Relaxed structures: Cr(110) on BaF2(110) (fluorite structure)

The metal film is strained to fit the substrate, and the learned potential PET-MAD placed it. DFT then relaxed the substrate's upper half and the film's two nearest planes, with the rest of the film rigid.

The interface (16 Ba, 72 Cr and 32 F atoms), relaxed in r2SCAN+rVV10:
120
Lattice="8.7137 0 0 0 12.323 0 0 0 26.519" pbc="T T F"
Ba -0.001 0 5.547
Ba 4.356 0 5.547
F 2.179 1.425 5.513
F 6.536 1.425 5.513
F 2.181 4.732 5.5
F 6.537 4.732 5.5
Ba -0.001 6.162 5.547
Ba 4.356 6.162 5.547
F 2.179 7.587 5.513
F 6.536 7.587 5.513
F 2.181 10.894 5.5
F 6.537 10.894 5.5
F 0 1.54 7.596
F 4.357 1.54 7.596
Ba 2.178 3.081 7.596
Ba 6.535 3.081 7.596
F 0 4.621 7.596
F 4.357 4.621 7.596
F 0 7.702 7.596
F 4.357 7.702 7.596
Ba 2.178 9.242 7.596
Ba 6.535 9.242 7.596
F 0 10.783 7.596
F 4.357 10.783 7.596
F 6.576 4.705 9.707
F 2.217 10.866 9.708
Ba 4.357 0.131 9.77
F 1.978 1.51 9.831
F 6.729 1.472 9.803
F 2.165 4.708 9.752
Ba 4.381 6.037 9.809
Ba 0 6.291 9.771
F 2.375 7.635 9.801
F 6.331 7.674 9.829
F 6.524 10.868 9.754
Ba 0.025 12.201 9.809
F 4.34 2.677 10.691
F 8.696 8.82 10.711
F 0.003 4.514 11.617
F 4.359 10.682 11.619
Ba 6.599 3.13 11.781
Ba 2.116 3.151 11.811
Ba 2.243 9.29 11.783
Ba 6.47 9.311 11.812
F 0.019 1.668 12.611
F 4.375 7.828 12.612
F 4.945 4.995 12.667
F 0.588 11.156 12.667
Cr 8.659 1.663 14.611
Cr 5.272 5.044 14.615
Cr 4.302 7.824 14.613
Cr 0.916 11.206 14.615
Cr 4.795 0.282 14.944
Cr 0.438 6.443 14.945
Cr 2.362 0.937 14.99
Cr 6.258 2.312 15.035
Cr 3.834 2.975 15.016
Cr 7.688 4.371 14.99
Cr 2.845 5.735 14.971
Cr 6.719 7.098 14.99
Cr 1.902 8.474 15.036
Cr 8.191 9.137 15.017
Cr 3.332 10.532 14.99
Cr 7.202 11.896 14.971
Cr 1.412 3.686 15.072
Cr 5.769 9.847 15.072
Cr 0.441 0.261 17.019
Cr 4.798 6.423 17.019
Cr 6.762 0.949 17.058
Cr 4.315 1.625 17.088
Cr 1.875 2.303 17.074
Cr 8.188 2.993 17.072
Cr 5.772 3.694 17.065
Cr 3.38 4.377 17.067
Cr 0.929 5.059 17.085
Cr 7.199 5.728 17.054
Cr 2.405 7.11 17.059
Cr 8.672 7.786 17.088
Cr 6.232 8.465 17.074
Cr 3.831 9.155 17.072
Cr 1.415 9.855 17.065
Cr 7.737 10.539 17.067
Cr 5.286 11.221 17.085
Cr 2.843 11.89 17.053
Cr 4.804 0.259 19.173
Cr 2.384 0.944 19.173
Cr 8.677 1.629 19.173
Cr 6.257 2.313 19.173
Cr 3.836 2.998 19.173
Cr 1.416 3.683 19.173
Cr 7.709 4.367 19.173
Cr 5.288 5.052 19.173
Cr 2.868 5.736 19.173
Cr 0.448 6.421 19.173
Cr 6.741 7.106 19.173
Cr 4.32 7.79 19.173
Cr 1.9 8.475 19.173
Cr 8.193 9.159 19.173
Cr 5.772 9.844 19.173
Cr 3.352 10.529 19.173
Cr 0.932 11.213 19.173
Cr 7.225 11.898 19.173
Cr 0.448 0.26 21.255
Cr 6.741 0.944 21.255
Cr 4.32 1.629 21.255
Cr 1.9 2.313 21.255
Cr 8.193 2.998 21.255
Cr 5.772 3.683 21.255
Cr 3.352 4.367 21.255
Cr 0.932 5.052 21.255
Cr 7.225 5.736 21.255
Cr 4.804 6.421 21.255
Cr 2.384 7.106 21.255
Cr 8.677 7.79 21.255
Cr 6.257 8.475 21.255
Cr 3.836 9.159 21.255
Cr 1.416 9.844 21.255
Cr 7.709 10.529 21.255
Cr 5.288 11.213 21.255
Cr 2.868 11.898 21.255

The substrate's slab alone (16 Ba and 32 F atoms), relaxed in r2SCAN+rVV10:
48
Lattice="8.7137 0 0 0 12.323 0 0 0 26.519" pbc="T T F"
Ba -0.001 0 5.547
Ba 4.356 0 5.547
F 2.179 1.425 5.513
F 6.536 1.425 5.513
F 2.181 4.732 5.5
F 6.537 4.732 5.5
Ba -0.001 6.162 5.547
Ba 4.356 6.162 5.547
F 2.179 7.587 5.513
F 6.536 7.587 5.513
F 2.181 10.894 5.5
F 6.537 10.894 5.5
F 0 1.54 7.596
F 4.357 1.54 7.596
Ba 2.178 3.081 7.596
Ba 6.535 3.081 7.596
F 0 4.621 7.596
F 4.357 4.621 7.596
F 0 7.702 7.596
F 4.357 7.702 7.596
Ba 2.178 9.242 7.596
Ba 6.535 9.242 7.596
F 0 10.783 7.596
F 4.357 10.783 7.596
F 2.18 1.546 9.793
F 6.537 1.546 9.793
F 2.18 4.618 9.793
F 6.537 4.618 9.793
F 2.18 7.707 9.793
F 6.537 7.707 9.793
F 2.18 10.78 9.793
F 6.537 10.78 9.793
Ba 0.002 0.001 9.851
Ba 4.359 0.001 9.851
Ba 0.002 6.162 9.851
Ba 4.359 6.162 9.851
Ba 2.181 3.082 11.843
Ba 6.538 3.082 11.843
Ba 2.181 9.244 11.843
Ba 6.538 9.244 11.843
F 0.002 1.646 11.905
F 4.359 1.646 11.905
F 0.002 4.519 11.905
F 4.359 4.519 11.905
F 0.002 7.807 11.905
F 4.359 7.807 11.905
F 0.002 10.68 11.905
F 4.359 10.68 11.905

The strained film alone (72 Cr atoms), relaxed in r2SCAN+rVV10:
72
Lattice="8.7137 0 0 0 12.323 0 0 0 26.519" pbc="T T F"
Cr 2.129 0.417 14.052
Cr 8.422 1.101 14.052
Cr 6.002 1.786 14.052
Cr 3.581 2.471 14.052
Cr 1.161 3.155 14.052
Cr 7.454 3.84 14.052
Cr 5.034 4.524 14.052
Cr 2.613 5.209 14.052
Cr 0.193 5.894 14.052
Cr 6.486 6.578 14.052
Cr 4.065 7.263 14.052
Cr 1.645 7.947 14.052
Cr 7.938 8.632 14.052
Cr 5.518 9.317 14.052
Cr 3.097 10.001 14.052
Cr 0.677 10.686 14.052
Cr 6.97 11.371 14.052
Cr 4.549 12.055 14.052
Cr 6.485 0.417 16.142
Cr 4.064 1.101 16.142
Cr 1.644 1.786 16.142
Cr 7.937 2.47 16.142
Cr 5.516 3.155 16.142
Cr 3.096 3.84 16.142
Cr 0.676 4.524 16.142
Cr 6.969 5.209 16.142
Cr 4.548 5.894 16.142
Cr 2.128 6.578 16.142
Cr 8.421 7.263 16.142
Cr 6.001 7.947 16.142
Cr 3.58 8.632 16.142
Cr 1.16 9.317 16.142
Cr 7.453 10.001 16.142
Cr 5.032 10.686 16.142
Cr 2.612 11.37 16.142
Cr 0.192 12.055 16.142
Cr 2.128 0.416 18.238
Cr 8.421 1.101 18.238
Cr 6 1.786 18.238
Cr 3.58 2.47 18.238
Cr 1.159 3.155 18.238
Cr 7.452 3.84 18.238
Cr 5.032 4.524 18.238
Cr 2.612 5.209 18.238
Cr 0.191 5.893 18.238
Cr 6.484 6.578 18.238
Cr 4.064 7.263 18.238
Cr 1.643 7.947 18.238
Cr 7.937 8.632 18.238
Cr 5.516 9.316 18.238
Cr 3.096 10.001 18.238
Cr 0.675 10.686 18.238
Cr 6.968 11.37 18.238
Cr 4.548 12.055 18.238
Cr 6.484 0.416 20.321
Cr 4.064 1.101 20.321
Cr 1.643 1.786 20.321
Cr 7.937 2.47 20.321
Cr 5.516 3.155 20.321
Cr 3.096 3.84 20.321
Cr 0.675 4.524 20.321
Cr 6.968 5.209 20.321
Cr 4.548 5.893 20.321
Cr 2.128 6.578 20.321
Cr 8.421 7.263 20.321
Cr 6 7.947 20.321
Cr 3.58 8.632 20.321
Cr 1.159 9.316 20.321
Cr 7.452 10.001 20.321
Cr 5.032 10.686 20.321
Cr 2.612 11.37 20.321
Cr 0.191 12.055 20.321
